Relaxed structures: Pna21 MgSiN2(010) on P63mc AlN(11-20)

1 cell of MgSiN2(010) on 1 of AlN(11-20), with [001] along [0001]; the film is strained by +2.1% and +0.0% in the plane and −0.8% along its normal. The learned potential PET-MAD placed the film on the substrate, for up to three pairs of terminations. DFT then relaxed up to 6 Å on each side of the interface, with the rest of the substrate held and the rest of the film rigid, and the same atoms of each slab alone.

The strained slab of Pna21 MgSiN2(010) alone (12 Mg, 24 N and 12 Si atoms), relaxed in r2SCAN+rVV10:
48
Lattice="4.9718 0 0 0 5.3721 0 0 0 32" pbc="T T F"
N 0.473 4.594 7.051
Mg 2.497 4.521 7.196
N 3.268 1.052 7.425
Si 4.892 0.682 7.532
N 0.774 1.64 8.636
Mg 0.053 3.526 8.739
Si 2.508 1.731 8.81
N 2.928 3.429 8.99
N 2.925 0.745 10.223
Si 2.481 4.408 10.392
Mg 0.073 0.872 10.463
N 0.75 4.296 10.579
N 3.238 3.768 11.816
Mg 2.55 1.827 11.99
Si 4.969 3.664 12.003
N 0.441 1.961 12.2
N 0.44 4.646 13.409
Si 4.968 0.975 13.599
Mg 2.551 4.507 13.622
N 3.239 1.082 13.787
N 0.753 1.617 15.019
Si 2.483 1.723 15.206
Mg 0.063 3.562 15.183
N 2.927 3.423 15.395
N 2.927 0.738 16.605
Mg 0.062 0.877 16.818
Si 2.482 4.409 16.794
N 0.752 4.303 16.979
N 3.237 3.767 18.214
Mg 2.55 1.822 18.378
Si 4.967 3.662 18.4
N 0.441 1.961 18.591
N 0.44 4.646 19.8
Si 4.968 0.975 19.99
Mg 2.551 4.507 20.013
N 3.242 1.078 20.18
N 0.752 1.606 21.413
Mg 0.073 3.553 21.527
Si 2.481 1.716 21.601
N 2.924 3.427 21.771
N 2.923 0.738 23.004
Si 2.508 4.413 23.182
Mg 0.053 0.834 23.254
N 0.775 4.319 23.355
Si 4.896 3.366 24.463
N 3.272 3.739 24.568
Mg 2.493 1.838 24.792
N 0.472 1.907 24.946

The interface (24 Al, 12 Mg, 48 N and 12 Si atoms), relaxed in r2SCAN+rVV10:
96
Lattice="4.9718 0 0 0 5.3721 0 0 0 50.4" pbc="T T F"
N 3.107 0.896 7.054
N 0.623 4.478 7.055
Al 4.869 0.734 7.225
Al 2.385 4.64 7.222
Al 2.488 1.804 8.537
Al 0.001 3.568 8.536
N 0.591 1.79 8.574
N 3.077 3.582 8.573
N 3.063 0.905 10.13
Al 4.963 0.891 10.149
N 0.577 4.468 10.129
Al 2.478 4.482 10.148
N 0.582 1.79 11.682
Al 2.478 1.794 11.684
N 3.068 3.582 11.681
Al 4.963 3.579 11.684
N 3.066 0.895 13.231
Al 4.963 0.895 13.231
N 0.58 4.477 13.231
Al 2.478 4.477 13.231
N 0.58 1.791 14.781
Al 2.478 1.791 14.781
N 3.066 3.581 14.781
Al 4.963 3.581 14.781
N 3.066 0.895 16.332
Al 4.963 0.895 16.332
N 0.58 4.477 16.332
Al 2.478 4.477 16.332
N 0.58 1.791 17.883
Al 2.478 1.791 17.883
N 3.066 3.581 17.883
Al 4.963 3.581 17.883
N 3.066 0.897 19.439
Al 4.963 0.895 19.427
N 0.58 4.478 19.426
Al 2.476 4.478 19.438
N 0.58 1.797 20.957
Al 2.472 1.796 20.991
N 3.066 3.588 21.004
Al 4.967 3.584 20.977
Al 4.971 0.914 22.518
N 0.578 4.496 22.508
Al 2.468 4.499 22.542
N 3.071 0.911 22.557
N 0.598 1.841 23.987
Al 2.445 1.785 24.101
Al 0.025 3.582 24.063
N 3.072 3.635 24.163
N 0.718 4.37 25.56
Si 2.414 4.406 25.631
N 2.909 0.79 25.733
Mg 0.05 0.875 25.667
N 2.946 3.444 27.012
Si 2.485 1.749 27.203
Mg 0.058 3.57 27.269
N 0.772 1.641 27.434
N 3.254 1.079 28.601
Si 0.011 0.978 28.831
Mg 2.549 4.512 28.799
N 0.447 4.651 29.031
N 0.435 1.96 30.232
Mg 2.555 1.82 30.427
Si 4.97 3.664 30.421
N 3.239 3.769 30.603
N 0.753 4.305 31.835
Mg 0.063 0.878 31.999
Si 2.483 4.411 32.022
N 2.927 0.739 32.211
N 2.927 3.425 33.422
Si 2.483 1.724 33.611
Mg 0.063 3.565 33.634
N 0.752 1.619 33.795
N 3.238 1.083 35.03
Si 4.967 0.977 35.217
Mg 2.55 4.51 35.194
N 0.441 4.649 35.407
N 0.44 1.962 36.616
Mg 2.551 1.823 36.829
Si 4.968 3.663 36.806
N 3.239 3.769 36.994
N 0.753 4.305 38.227
Mg 0.063 0.878 38.39
Si 2.483 4.411 38.414
N 2.924 0.741 38.605
N 2.916 3.431 39.818
Si 2.479 1.723 40.005
Mg 0.063 3.554 39.992
N 0.747 1.602 40.177
N 3.232 1.085 41.434
Si 4.96 0.982 41.615
Mg 2.516 4.528 41.633
N 0.455 4.659 41.803
N 0.484 1.983 42.95
Si 4.756 3.523 42.903
Mg 2.495 1.911 43.218
N 3.216 3.763 43.38

The strained slab of Pna21 MgSiN2(010) alone (12 Mg, 24 N and 12 Si atoms), relaxed in r2SCAN+rVV10:
48
Lattice="4.9718 0 0 0 5.3721 0 0 0 32" pbc="T T F"
N 0.73 4.315 7.018
Mg 0.008 0.797 7.189
N 2.971 0.719 7.463
Si 2.269 4.551 7.504
N 2.942 3.414 8.607
Si 2.473 1.719 8.797
Mg 0.03 3.549 8.764
N 0.743 1.619 8.976
N 3.227 1.099 10.238
Si 4.962 0.978 10.404
Mg 2.549 4.519 10.418
N 0.43 4.641 10.589
N 0.441 1.957 11.807
Mg 2.545 1.828 12.031
Si 4.971 3.661 11.993
N 3.239 3.767 12.188
N 0.754 4.303 13.42
Mg 0.064 0.876 13.583
Si 2.484 4.409 13.607
N 2.927 0.737 13.796
N 2.928 3.423 15.006
Si 2.483 1.723 15.195
Mg 0.063 3.563 15.219
N 0.752 1.617 15.38
N 3.238 1.081 16.615
Si 4.968 0.976 16.801
Mg 2.551 4.508 16.779
N 0.441 4.647 16.992
N 0.441 1.96 18.2
Mg 2.551 1.821 18.414
Si 4.969 3.661 18.391
N 3.239 3.767 18.579
N 0.754 4.303 19.811
Mg 0.064 0.876 19.974
Si 2.484 4.409 19.998
N 2.924 0.739 20.189
N 2.917 3.429 21.403
Si 2.48 1.721 21.589
Mg 0.063 3.552 21.576
N 0.747 1.6 21.761
N 3.233 1.083 23.019
Si 4.96 0.981 23.2
Mg 2.516 4.526 23.217
N 0.455 4.657 23.388
N 0.484 1.982 24.534
Si 4.756 3.521 24.488
Mg 2.495 1.909 24.803
N 3.217 3.761 24.965
